Relaxed surfaces of RbCsV2F6 (P63/mmc)

Miller indices refer to the conventional cell with roughly a = 6.1 Å, c = 20.6 Å. A slab's termination, or an adsorbate's site, needn't be the most stable one. Unless it was free, the lattice is the bulk crystal's, which may come from another functional.

A (10-11) slab (12 Cs, 72 F, 12 Rb and 24 V atoms), relaxed in r2SCAN+U with the first 48 atoms held:
120
Lattice="6.1377 0 0 3.0689 21.2642 0 0 0 32.1961" pbc="T T F"
Cs 6.138 10.79 13.337
F 1.534 7.975 13.525
F 4.603 7.975 13.525
F 3.069 10.528 13.455
Rb 3.069 18.607 13.525
F 6.138 18.607 13.525
F 6.138 5.421 13.594
Cs 3.069 5.159 13.713
Cs 6.138 15.57 14.571
V 3.069 8.805 14.654
Rb 6.138 2.326 14.811
F 3.069 15.742 14.802
F 4.435 12.934 14.906
F 7.841 12.934 14.906
F 3.069 2.278 15
F 4.76 20.74 15.084
F 7.516 20.74 15.084
V 3.069 11.418 15.329
V 6.138 19.216 15.512
F 1.691 9.931 15.766
F 4.447 9.931 15.766
V 3.069 14.056 16.01
F 3.069 7.31 16.098
Rb 6.138 7.31 16.098
F 4.603 17.942 16.098
F 7.672 17.942 16.098
V 3.069 0.565 16.187
F 1.691 4.689 16.43
F 4.447 4.689 16.43
V 3.069 16.669 16.684
V 3.069 3.202 16.867
F 4.447 15.145 17.113
F 7.829 15.145 17.113
F 3.069 12.343 17.196
F 1.703 1.686 17.291
F 4.435 1.686 17.291
Rb 6.138 12.294 17.385
F 6.138 20.143 17.395
V 3.069 5.816 17.542
Cs 3.069 20.315 17.626
Cs 3.069 9.462 18.483
F 6.138 9.199 18.602
F 3.069 4.093 18.741
F 1.534 6.646 18.671
F 4.603 6.646 18.671
F 3.069 17.278 18.671
Rb 6.138 17.278 18.671
Cs 6.138 3.83 18.859
Cs 3.037 12.029 8.192
F 6.007 11.742 8.301
F 3.093 19.679 8.568
F 4.218 9.355 8.714
Rb 6.166 20.138 8.714
Cs 3.123 16.928 9.367
V 5.814 10.106 9.594
F 6.188 17.169 9.625
F 7.612 14.244 9.705
F 4.794 14.278 9.739
F 6.149 3.662 9.817
F 1.427 0.794 9.926
F 4.758 0.79 9.925
Rb 3.088 3.857 9.943
V 6.18 12.774 10.107
V 3.093 20.549 10.393
F 7.444 11.144 10.47
F 4.723 11.438 10.691
V 6.214 15.403 10.759
V 6.158 1.925 10.957
F 6.035 8.673 11.018
F 4.63 19.28 11.045
Rb 3.007 8.591 11.072
F 7.686 19.302 11.053
F 4.712 6.021 11.298
F 1.402 6.055 11.276
V 6.169 17.993 11.552
V 6.144 4.569 11.675
F 4.805 16.431 11.895
F 7.582 16.473 11.903
F 6.252 13.711 11.969
F 4.784 3.043 12.094
F 1.387 3.057 12.087
F 6.16 0.301 12.248
Rb 3.139 13.802 12.24
V 6.121 7.135 12.39
Cs 3.085 0.425 12.497
Cs 3.085 14.246 19.715
V 6.122 7.482 19.802
Rb 3.13 0.99 19.945
F 6.158 14.324 19.873
F 7.529 11.546 20.065
F 4.775 11.561 20.056
F 6.245 0.938 20.194
F 4.505 19.385 20.283
F 7.876 19.425 20.293
V 6.14 10.037 20.516
V 3.098 17.864 20.683
F 1.393 8.557 20.916
F 4.717 8.586 20.892
F 6.039 5.942 21.176
Rb 3.019 6.146 21.155
V 6.155 12.664 21.161
F 4.707 16.632 21.174
F 7.606 16.651 21.182
V 3.142 20.498 21.391
F 4.708 3.174 21.5
F 1.302 3.464 21.712
V 6.161 15.278 21.669
V 6.172 1.845 22.071
F 4.798 13.813 22.189
F 7.52 13.807 22.189
Rb 3.088 11.154 22.334
F 4.777 0.342 22.417
F 1.483 0.383 22.449
F 6.144 10.988 22.358
V 5.81 4.507 22.589
F 3.12 18.79 22.555
Cs 6.192 19.043 22.746
F 4.219 5.259 23.478
F 5.999 2.867 23.881
Cs 3.024 2.622 24.006

A (10-10) slab (8 Cs, 48 F, 8 Rb and 16 V atoms), relaxed in r2SCAN+U with the first 28 atoms held:
80
Lattice="6.1377 0 0 0 20.5891 0 0 0 27.0109" pbc="T T F"
Cs 0 2.679 11.734
Cs 0 7.615 11.734
V 0 11.381 11.734
V 0 14.08 11.734
V 0 16.804 11.734
V 0 19.503 11.734
F 1.378 12.749 12.529
F 4.76 12.749 12.529
F 1.378 18.134 12.529
F 4.76 18.134 12.529
F 0 15.442 13.311
F 0 0 13.505
Rb 3.069 0 13.505
Rb 3.069 5.147 13.505
F 0 10.295 13.505
Rb 3.069 10.295 13.505
Rb 3.069 15.442 13.505
F 0 5.147 13.7
F 1.378 2.455 14.482
F 4.76 2.455 14.482
F 1.378 7.84 14.482
F 4.76 7.84 14.482
V 0 1.086 15.277
V 0 3.785 15.277
V 0 6.509 15.277
V 0 9.208 15.277
Cs 0 12.974 15.277
Cs 0 17.91 15.277
F 3.069 5.144 8.309
Rb 0 4.828 8.4
Rb 0 10.052 8.422
F 3.069 10.552 8.406
F 1.664 7.904 9.121
F 4.474 7.904 9.121
F 1.706 2.461 9.222
F 4.432 2.461 9.222
V 3.069 6.559 9.841
V 3.069 3.842 9.91
V 3.069 9.242 9.947
Cs 3.069 12.974 9.96
Cs 3.069 17.846 10.048
V 3.069 1.175 10.112
F 0 12.719 10.132
F 0 18.139 10.157
F 1.691 5.199 10.669
F 4.447 5.199 10.669
F 1.53 10.282 10.899
F 4.608 10.282 10.899
F 1.618 20.568 10.926
F 4.52 20.568 10.926
F 1.414 15.447 11.016
F 4.724 15.447 11.016
F 3.069 7.806 11.496
F 3.069 2.576 11.585
F 3.069 12.871 15.426
F 3.069 18.1 15.515
F 1.414 5.152 15.995
F 4.724 5.152 15.995
F 1.618 10.274 16.084
F 4.52 10.274 16.084
F 1.53 20.577 16.112
F 4.608 20.577 16.112
F 1.691 15.494 16.342
F 4.447 15.494 16.342
F 0 2.425 16.879
F 0 7.844 16.854
V 3.069 11.469 16.899
Cs 3.069 7.552 16.963
Cs 3.069 2.679 17.051
V 3.069 14.137 17.101
V 3.069 19.537 17.064
V 3.069 16.853 17.17
F 1.706 12.755 17.789
F 4.432 12.755 17.789
F 1.664 18.199 17.89
F 4.474 18.199 17.89
F 3.069 0.258 18.605
Rb 0 15.123 18.611
Rb 0 20.346 18.589
F 3.069 15.438 18.702

A (11-26) slab (20 Cs, 120 F, 20 Rb and 40 V atoms), relaxed in r2SCAN+U with the first 72 atoms held:
200
Lattice="10.6309 0 0 0 27.6217 0 0 0 27.6921" pbc="T T F"
V 8.859 8.91 12.041
V 7.087 22.721 12.041
F 8.678 13.595 12.114
F 7.268 27.406 12.114
F 9.655 6.971 12.156
F 6.292 20.782 12.156
Cs 3.544 13.762 12.264
Cs 1.772 27.573 12.264
F 4.339 6.762 12.389
F 0.976 20.573 12.389
V 3.544 4.852 12.529
V 1.772 18.663 12.529
F 2.755 2.926 12.64
F 2.561 16.737 12.64
F 0 9.719 12.765
Rb 5.315 9.719 12.765
Rb 0 23.53 12.765
F 5.315 23.53 12.765
F 8.07 2.702 12.891
F 7.876 16.512 12.891
V 8.859 0.776 13.001
V 7.087 14.587 13.001
F 6.292 12.676 13.141
F 9.655 26.487 13.141
Cs 7.087 5.676 13.266
Cs 8.859 19.487 13.266
F 1.952 5.844 13.416
F 0.976 12.468 13.374
F 3.363 19.655 13.416
F 4.339 26.279 13.374
V 1.772 10.529 13.489
V 3.544 24.34 13.489
Rb 5.315 1.791 13.909
F 10.436 1.791 13.909
F 2.658 8.696 13.909
F 7.973 8.696 13.909
Rb 0 15.602 13.909
F 5.51 15.602 13.909
F 2.658 22.507 13.909
F 7.973 22.507 13.909
V 3.544 6.864 14.328
V 1.772 20.675 14.328
F 4.339 4.925 14.443
F 3.363 11.549 14.402
F 0.976 18.736 14.443
F 1.952 25.36 14.402
Cs 8.859 11.717 14.551
Cs 7.087 25.527 14.551
F 9.655 4.717 14.676
F 6.292 18.527 14.676
V 8.859 2.806 14.817
V 7.087 16.617 14.817
F 8.07 0.88 14.927
F 7.876 14.691 14.927
Rb 0 7.674 15.053
F 5.315 7.674 15.053
F 0 21.484 15.053
Rb 5.315 21.484 15.053
F 2.755 0.656 15.178
F 2.561 14.467 15.178
V 1.772 12.541 15.289
V 3.544 26.352 15.289
F 0.976 10.631 15.429
F 4.339 24.441 15.429
Cs 1.772 3.631 15.554
Cs 3.544 17.441 15.554
F 7.268 3.798 15.704
F 6.292 10.422 15.662
F 8.678 17.609 15.704
F 9.655 24.233 15.662
V 7.087 8.483 15.777
V 8.859 22.294 15.777
F 9.179 2.869 8.03
F 6.767 16.68 8.03
F 0.205 13.618 8.287
F 5.111 27.429 8.287
F 8.009 6.574 8.356
F 7.938 20.384 8.356
V 8.938 4.714 8.481
V 7.008 18.525 8.481
Rb 10.518 0.418 8.583
Rb 5.428 14.228 8.583
Cs 7.137 9.834 8.742
Cs 8.81 23.645 8.742
F 4.332 2.628 8.804
F 0.983 16.439 8.804
V 3.547 0.702 8.994
F 1.841 10.112 9.003
V 1.768 14.513 8.994
F 3.475 23.922 9.003
F 7.767 12.639 9.302
F 2.879 12.794 9.293
F 8.179 26.45 9.302
F 2.437 26.605 9.293
F 10.385 5.792 9.352
F 5.561 19.603 9.352
Cs 6.956 1.67 9.775
F 1.92 1.824 9.786
Rb 5.277 6.28 9.783
F 4.45 9.013 9.779
V 3.497 10.839 9.761
Cs 8.99 15.481 9.775
F 3.396 15.635 9.786
Rb 0.039 20.091 9.783
F 0.865 22.824 9.779
V 1.819 24.65 9.761
F 9.57 8.797 10.093
F 6.376 22.608 10.093
V 8.85 6.856 10.228
V 7.096 20.667 10.228
F 8.102 4.878 10.313
Rb 10.599 11.715 10.27
F 7.844 18.689 10.313
Rb 5.348 25.526 10.27
F 5.331 11.696 10.415
F 10.615 25.507 10.415
F 2.769 4.849 10.614
F 2.547 18.66 10.614
V 3.481 2.88 10.66
V 1.835 16.69 10.66
Cs 1.762 7.828 10.767
Cs 3.554 21.639 10.767
F 4.21 0.956 10.917
F 1.106 14.767 10.917
F 9.642 0.706 11.086
F 7.26 7.867 11.111
F 6.304 14.517 11.086
F 8.686 21.678 11.111
V 7.069 12.544 11.197
V 8.877 26.355 11.197
F 5.1 3.859 11.579
F 7.941 10.708 11.616
F 0.216 17.669 11.579
F 8.006 24.519 11.616
F 2.789 10.721 11.688
F 2.526 24.531 11.688
Rb 0.059 4.113 11.915
Rb 5.256 17.924 11.915
Rb 5.262 13.356 16.033
Rb 0.053 27.167 16.033
F 2.559 6.655 16.138
F 7.985 6.676 16.134
F 2.757 20.466 16.138
F 7.961 20.487 16.134
F 0.205 13.559 16.246
F 5.111 27.37 16.246
V 8.848 4.848 16.642
V 7.099 18.659 16.642
F 9.621 2.884 16.724
F 8.7 9.491 16.688
F 6.326 16.695 16.724
F 7.246 23.302 16.688
F 4.236 2.711 17.137
Cs 3.571 9.581 17.084
F 1.08 16.522 17.137
Cs 1.745 23.392 17.084
V 3.501 0.704 17.158
Rb 5.307 5.702 17.248
F 2.532 12.572 17.207
V 1.814 14.515 17.158
Rb 0.009 19.513 17.248
F 2.783 26.383 17.207
F 10.57 5.804 17.359
F 5.377 19.615 17.359
V 7.111 10.484 17.593
F 7.896 12.445 17.58
V 8.835 24.295 17.593
F 8.051 26.256 17.58
F 6.361 8.556 17.711
F 9.585 22.366 17.711
F 1.803 1.592 17.924
F 3.512 15.403 17.924
V 1.786 6.574 18.043
Rb 0.024 11.048 18.042
V 3.529 20.385 18.043
Rb 5.291 24.859 18.042
Cs 7.137 1.849 18.075
F 0.876 8.399 18.075
Cs 8.809 15.66 18.075
F 4.44 22.21 18.075
F 7.765 4.853 18.366
F 8.181 18.664 18.366
F 2.505 4.639 18.516
F 5.636 11.543 18.547
F 2.81 18.45 18.516
F 10.311 25.354 18.547
V 3.111 2.791 18.799
F 3.503 7.223 18.77
V 2.204 16.601 18.799
F 1.812 21.034 18.77
F 4.117 1.032 19.112
Cs 8.768 7.473 19.104
F 1.199 14.843 19.112
Cs 7.179 21.284 19.104
F 7.998 10.608 19.457
V 7.183 12.497 19.485
F 7.948 24.419 19.457
V 8.764 26.308 19.485
F 8.364 0.337 20.282
F 7.582 14.148 20.282

A (11-26) slab (20 Cs, 120 F, 20 Rb and 40 V atoms), relaxed in r2SCAN+U with the first 72 atoms held:
200
Lattice="10.6309 0 0 0 27.6217 0 0 0 27.8176" pbc="T T F"
V 8.859 0.727 12.041
V 7.087 14.537 12.041
F 8.678 5.412 12.114
F 7.268 19.223 12.114
F 6.292 12.599 12.156
F 9.655 26.409 12.156
Cs 3.544 5.579 12.264
Cs 1.772 19.39 12.264
F 0.976 12.39 12.389
F 4.339 26.201 12.389
V 1.772 10.48 12.529
V 3.544 24.29 12.529
F 2.561 8.554 12.64
F 2.755 22.365 12.64
F 0 1.536 12.765
Rb 5.315 1.536 12.765
Rb 0 15.347 12.765
F 5.315 15.347 12.765
F 7.876 8.329 12.891
F 8.07 22.14 12.891
V 7.087 6.404 13.001
V 8.859 20.214 13.001
F 6.292 4.493 13.141
F 9.655 18.304 13.141
Cs 8.859 11.304 13.266
Cs 7.087 25.115 13.266
F 0.976 4.285 13.374
F 3.363 11.471 13.416
F 4.339 18.096 13.374
F 1.952 25.282 13.416
V 1.772 2.346 13.489
V 3.544 16.157 13.489
F 2.658 0.513 13.909
F 7.973 0.513 13.909
Rb 0 7.419 13.909
F 5.51 7.419 13.909
F 2.658 14.324 13.909
F 7.973 14.324 13.909
Rb 5.315 21.23 13.909
F 10.436 21.23 13.909
V 1.772 12.492 14.328
V 3.544 26.302 14.328
F 3.363 3.366 14.402
F 0.976 10.553 14.443
F 1.952 17.177 14.402
F 4.339 24.364 14.443
Cs 8.859 3.533 14.551
Cs 7.087 17.344 14.551
F 6.292 10.344 14.676
F 9.655 24.155 14.676
V 7.087 8.434 14.817
V 8.859 22.245 14.817
F 7.876 6.508 14.927
F 8.07 20.319 14.927
F 0 13.301 15.053
Rb 5.315 13.301 15.053
Rb 0 27.112 15.053
F 5.315 27.112 15.053
F 2.561 6.284 15.178
F 2.755 20.094 15.178
V 1.772 4.358 15.289
V 3.544 18.169 15.289
F 0.976 2.447 15.429
F 4.339 16.258 15.429
Cs 3.544 9.258 15.554
Cs 1.772 23.069 15.554
F 6.292 2.239 15.662
F 8.678 9.426 15.704
F 9.655 16.05 15.662
F 7.268 23.237 15.704
V 7.087 0.3 15.777
V 8.859 14.111 15.777
F 8.364 22.677 7.534
F 6.766 8.5 8.032
F 0.205 5.444 8.286
V 8.756 24.327 8.336
F 7.923 12.206 8.35
F 7.93 26.213 8.368
V 7 10.346 8.479
Rb 5.429 6.052 8.581
Cs 7.137 1.677 8.728
Cs 8.766 15.525 8.729
F 4.116 21.981 8.706
F 0.985 8.262 8.803
F 1.835 1.938 9.01
V 1.771 6.338 8.99
F 3.5 15.791 9.045
V 3.111 20.223 9.021
F 7.77 4.472 9.304
F 2.883 4.619 9.284
F 2.505 18.374 9.306
F 10.302 25.284 9.268
F 5.554 11.425 9.354
F 7.766 18.153 9.451
F 0.867 14.613 9.731
Cs 7.139 21.164 9.743
F 4.443 0.841 9.788
V 3.493 2.667 9.762
Cs 8.993 7.306 9.776
F 3.398 7.457 9.788
Rb 0.023 11.907 9.778
V 1.782 16.437 9.773
Rb 5.273 25.788 9.78
F 1.803 21.425 9.891
F 9.571 0.647 10.099
F 6.363 14.431 10.101
V 7.092 12.491 10.225
F 8.05 24.377 10.244
V 8.83 26.339 10.228
Rb 10.595 3.547 10.278
F 7.84 10.513 10.31
F 5.329 3.523 10.416
F 10.565 17.207 10.456
F 2.549 10.477 10.612
Rb 5.303 17.312 10.564
F 2.785 24.259 10.614
V 1.834 8.51 10.661
Cs 3.548 13.44 10.75
F 4.235 20.308 10.684
V 3.5 22.314 10.658
Cs 1.74 27.267 10.751
F 1.109 6.583 10.913
F 6.303 6.337 11.088
F 8.683 13.503 11.105
F 9.62 20.133 11.092
F 7.243 27.334 11.136
V 7.07 4.364 11.196
V 8.848 18.169 11.176
F 7.941 2.53 11.623
F 0.214 9.49 11.574
F 5.108 23.268 11.576
F 2.793 2.537 11.69
F 7.986 16.341 11.68
F 2.561 16.369 11.678
Rb 0.04 23.484 11.802
Rb 5.243 9.738 11.906
Rb 5.243 5.1 15.912
Rb 0.041 18.975 16.015
F 2.792 12.301 16.128
F 2.56 26.09 16.14
F 7.986 26.119 16.137
F 0.214 5.348 16.244
F 7.941 12.308 16.194
F 5.108 19.191 16.241
V 7.07 10.473 16.622
V 8.849 24.29 16.641
F 8.683 1.335 16.713
F 6.303 8.5 16.729
F 7.243 15.125 16.682
F 9.62 22.326 16.726
F 1.109 8.254 16.904
Cs 3.548 1.397 17.068
Cs 1.74 15.192 17.066
F 4.235 22.152 17.134
F 2.549 4.36 17.206
V 1.834 6.328 17.157
F 2.785 18.2 17.204
V 3.5 20.145 17.16
Rb 5.303 25.148 17.253
F 5.329 11.315 17.402
F 10.566 25.252 17.362
F 7.841 4.324 17.508
Rb 10.596 11.291 17.54
V 7.092 2.346 17.592
V 8.831 16.12 17.59
F 8.049 18.081 17.574
F 6.363 0.406 17.717
F 9.572 14.19 17.719
F 1.803 21.034 17.927
Rb 0.023 2.931 18.04
F 3.398 7.38 18.03
Cs 8.993 7.532 18.043
F 4.443 13.997 18.03
Rb 5.274 16.671 18.037
V 1.782 26.023 18.044
F 0.867 0.225 18.086
V 3.493 12.171 18.055
Cs 7.14 21.296 18.077
F 7.766 24.306 18.366
F 5.554 3.413 18.463
F 2.884 10.218 18.534
F 7.77 10.365 18.514
F 10.303 17.177 18.548
F 2.506 24.085 18.511
V 1.771 8.5 18.828
F 1.836 12.9 18.808
V 3.11 22.237 18.796
F 3.5 26.668 18.773
F 0.985 6.575 19.014
Cs 7.137 13.161 19.09
F 4.115 20.478 19.112
Cs 8.766 26.935 19.088
Rb 5.43 8.785 19.237
V 7 4.491 19.338
F 7.922 2.631 19.468
F 0.206 9.393 19.532
F 7.932 16.246 19.451
V 8.757 18.133 19.481
F 6.766 6.338 19.786
F 8.367 19.783 20.284

A (10-13) slab (12 Cs, 72 F, 12 Rb and 24 V atoms, net moment 1.5 μB), relaxed in r2SCAN+U with the first 48 atoms held:
120
Lattice="6.1377 0 0 3.0689 26.0422 0 0 0 30.0379" pbc="T T F"
F 6.138 0.696 12.546
Cs 6.138 3.851 12.503
F 3.069 4.139 12.497
F 1.703 13.776 12.469
F 4.435 13.776 12.469
V 3.069 24.695 12.959
Cs 6.138 16.329 13.203
F 1.534 6.512 13.443
F 4.603 6.512 13.443
Rb 3.069 19.533 13.443
F 6.138 19.533 13.443
F 3.069 22.669 13.403
F 3.069 16.396 13.483
Cs 6.138 22.736 13.683
V 3.069 14.37 13.927
F 3.069 12.327 14.34
F 6.138 8.884 14.389
Cs 3.069 9.172 14.383
F 4.435 25.289 14.417
F 7.841 25.289 14.417
Rb 6.138 12.208 14.494
V 6.138 0.806 14.627
F 1.378 2.346 14.813
F 4.76 2.346 14.813
V 6.138 6.828 14.809
F 4.447 14.935 15.37
F 7.829 14.935 15.37
Rb 3.069 4.884 15.544
F 6.138 4.884 15.544
F 4.603 17.905 15.544
F 7.672 17.905 15.544
V 6.138 19.307 15.509
V 3.069 16.504 15.58
F 4.76 20.876 15.718
F 7.516 20.876 15.718
V 6.138 2.94 16.28
F 1.378 7.423 16.276
F 4.76 7.423 16.276
V 6.138 8.962 16.461
Rb 3.069 23.602 16.595
Cs 3.069 0.596 16.705
F 6.138 0.884 16.7
F 1.366 10.521 16.672
F 4.772 10.521 16.672
F 6.138 23.483 16.749
V 6.138 21.441 17.162
Cs 3.069 13.075 17.406
F 6.138 19.414 17.605
F 3.069 3.931 8.331
V 3.057 1.869 8.643
Rb 6.13 4.494 8.637
F 4.27 17.135 8.582
Cs 2.99 19.734 8.938
F 6.126 25.99 9.179
F 5.989 19.607 9.268
F 3.069 22.752 9.285
F 4.978 9.706 9.543
Cs 3.059 25.903 9.502
Rb 6.123 23.07 9.556
V 5.869 17.515 9.686
F 6.271 15.604 10.048
F 1.696 2.495 10.118
F 4.414 2.479 10.128
Cs 6.18 12.565 10.093
F 3.213 12.095 10.182
V 3.065 4.059 10.392
F 1.682 5.598 10.606
F 4.476 5.562 10.616
Rb 2.992 15.799 10.615
V 3.398 10.05 10.655
F 7.441 18.125 10.998
F 4.695 18.228 11.214
F 7.665 21.142 11.304
V 3.067 22.548 11.307
F 3.171 8.149 11.383
V 6.124 19.733 11.352
F 4.623 21.176 11.352
Rb 6.212 8.227 11.529
F 4.444 24.146 11.51
F 7.824 24.142 11.512
F 1.775 10.639 11.905
V 3.085 6.196 12.066
F 4.523 10.764 12.201
V 3.077 12.229 12.252
Rb 3.068 0.943 12.509
F 1.554 3.311 17.624
F 4.621 3.348 17.615
F 6.138 13.135 17.626
F 3.069 16.215 17.648
Rb 6.138 16.496 17.749
V 6.138 11.111 18.136
Cs 3.071 19.519 18.154
F 6.138 9.07 18.541
F 7.561 22.088 18.548
Cs 6.149 5.983 18.596
F 4.728 22.115 18.579
F 3.056 5.7 18.73
V 6.168 23.587 18.835
F 7.618 25.057 18.84
V 3.107 3.615 19.01
Rb 3.067 9.507 19.15
F 4.883 25.214 19.154
F 4.796 11.793 19.547
F 7.479 11.793 19.547
F 3.233 1.655 19.617
V 6.138 13.37 19.646
V 3.069 16.083 19.633
F 4.528 14.687 19.661
F 7.747 14.688 19.661
Rb 6.229 1.841 19.786
F 4.41 17.363 19.792
F 7.866 17.363 19.791
V 6.512 25.811 20.38
F 1.779 4.16 20.502
F 4.435 4.227 20.476
V 3.075 5.726 20.75
Cs 3.159 23.454 20.938
F 6.323 23.806 20.903
F 3.047 7.589 21.082
F 5.031 0.103 21.492

A (11-24) slab (16 Cs, 96 F, 16 Rb and 32 V atoms), relaxed in r2SCAN+U with the first 60 atoms held:
160
Lattice="10.6309 0 0 0 23.9708 0 0 0 26.8502" pbc="T T F"
V 8.859 4.019 11.523
V 1.772 16.005 11.523
F 8.07 2.15 11.999
F 2.561 14.135 11.999
Cs 1.772 4.969 12.09
F 2.658 8.056 12.144
F 7.973 8.056 12.144
F 8.678 10.951 12.083
Cs 8.859 16.955 12.09
F 2.658 20.042 12.144
F 7.973 20.042 12.144
F 1.952 22.936 12.083
F 7.268 5.162 12.205
Cs 3.544 11.144 12.198
F 3.363 17.148 12.205
Cs 7.087 23.129 12.198
F 2.755 1.978 12.289
F 7.876 13.963 12.289
V 3.544 0.108 12.764
V 7.087 12.094 12.764
V 8.859 6.338 12.906
V 1.772 18.323 12.906
F 6.292 10.245 13.267
F 4.339 22.231 13.267
F 9.655 4.456 13.388
F 0.976 16.442 13.388
Rb 0 1.278 13.462
F 5.121 1.278 13.462
F 0 7.271 13.462
Rb 5.315 7.271 13.462
F 0.976 10.085 13.535
Rb 0 13.263 13.462
F 5.51 13.263 13.462
F 0 19.256 13.462
Rb 5.315 19.256 13.462
F 9.655 22.07 13.535
F 4.339 4.296 13.657
F 6.292 16.282 13.657
V 1.772 8.204 14.018
V 8.859 20.189 14.018
V 3.544 2.448 14.159
V 7.087 14.433 14.159
F 2.755 0.578 14.635
F 7.876 12.564 14.635
Cs 7.087 3.398 14.726
F 3.363 9.379 14.719
Cs 3.544 15.383 14.726
F 7.268 21.365 14.719
F 1.952 3.591 14.841
F 2.658 6.485 14.78
F 7.973 6.485 14.78
Cs 8.859 9.572 14.834
F 8.678 15.576 14.841
F 2.658 18.47 14.78
F 7.973 18.47 14.78
Cs 1.772 21.557 14.834
F 8.07 0.406 14.924
F 2.561 12.391 14.924
V 1.772 10.522 15.4
V 8.859 22.508 15.4
F 9.763 1.178 8.333
F 0.868 13.164 8.333
F 5.295 4.516 8.383
F 4.392 7.419 8.442
F 10.628 10.312 8.378
F 5.336 16.501 8.383
F 6.239 19.405 8.442
F 0.003 22.297 8.378
Rb 5.174 10.336 8.572
Rb 5.457 22.322 8.572
Rb 0.146 4.506 8.662
Rb 10.485 16.491 8.662
V 3.66 5.467 8.868
V 1.605 11.274 8.862
V 6.971 17.453 8.868
V 9.026 23.26 8.862
F 2.678 3.737 9.214
F 7.953 15.723 9.214
F 7.321 0.441 9.368
Cs 7.076 6.582 9.39
F 3.31 12.426 9.368
Cs 3.555 18.567 9.39
Cs 1.802 0.569 9.453
F 1.955 6.588 9.482
F 7.682 9.518 9.494
Cs 8.829 12.555 9.453
F 8.676 18.573 9.482
F 2.949 21.504 9.494
F 8.152 3.625 9.631
F 2.61 9.612 9.562
F 2.479 15.61 9.631
F 8.021 21.597 9.562
V 8.822 1.7 10.091
V 1.809 13.686 10.091
V 3.469 7.843 10.25
V 7.162 19.829 10.25
F 1.019 11.881 10.726
F 9.611 23.867 10.726
F 10.426 2.826 10.849
Rb 5.316 3.111 10.819
F 4.291 5.991 10.754
Rb 10.547 8.954 10.832
F 0.205 14.812 10.849
Rb 5.315 15.097 10.819
F 6.34 17.977 10.754
Rb 0.084 20.939 10.832
F 5.227 8.811 10.902
F 6.273 11.658 10.885
F 5.403 20.797 10.902
F 4.357 23.644 10.885
F 9.651 5.876 10.99
F 0.98 17.861 10.99
V 7.045 9.752 11.389
V 3.586 21.737 11.389
V 3.539 4.775 15.577
V 7.092 16.76 15.577
Rb 0.056 5.665 15.926
F 0.992 8.643 15.885
Rb 5.216 11.667 15.92
Rb 10.575 17.651 15.926
F 9.639 20.628 15.885
Rb 5.414 23.652 15.92
F 4.312 2.848 16.019
F 5.295 5.837 16.02
F 0.207 11.77 16.05
F 6.319 14.834 16.019
F 5.336 17.823 16.02
F 10.424 23.755 16.05
F 6.273 8.684 16.254
F 4.358 20.67 16.254
F 9.626 2.777 16.414
F 1.005 14.763 16.414
V 7.044 6.727 16.677
V 3.587 18.713 16.677
V 8.825 0.832 16.853
V 1.806 12.817 16.853
F 2.676 10.975 17.198
F 7.955 22.96 17.198
F 2.45 5.054 17.268
F 8.181 17.04 17.268
Cs 1.86 1.777 17.43
F 8.004 5.012 17.366
F 8.627 7.883 17.382
Cs 8.771 13.762 17.43
F 2.627 16.997 17.366
F 2.004 19.868 17.382
F 7.163 1.921 17.455
Cs 3.427 7.816 17.537
F 3.468 13.906 17.455
Cs 7.204 19.801 17.537
F 7.244 11.069 17.842
F 3.387 23.054 17.842
V 8.531 3.228 18.033
V 7.189 9.149 17.99
V 2.1 15.214 18.033
V 3.442 21.134 17.99
F 6.317 7.385 18.52
F 4.314 19.371 18.52
F 9.492 1.563 18.694
F 1.139 13.548 18.694
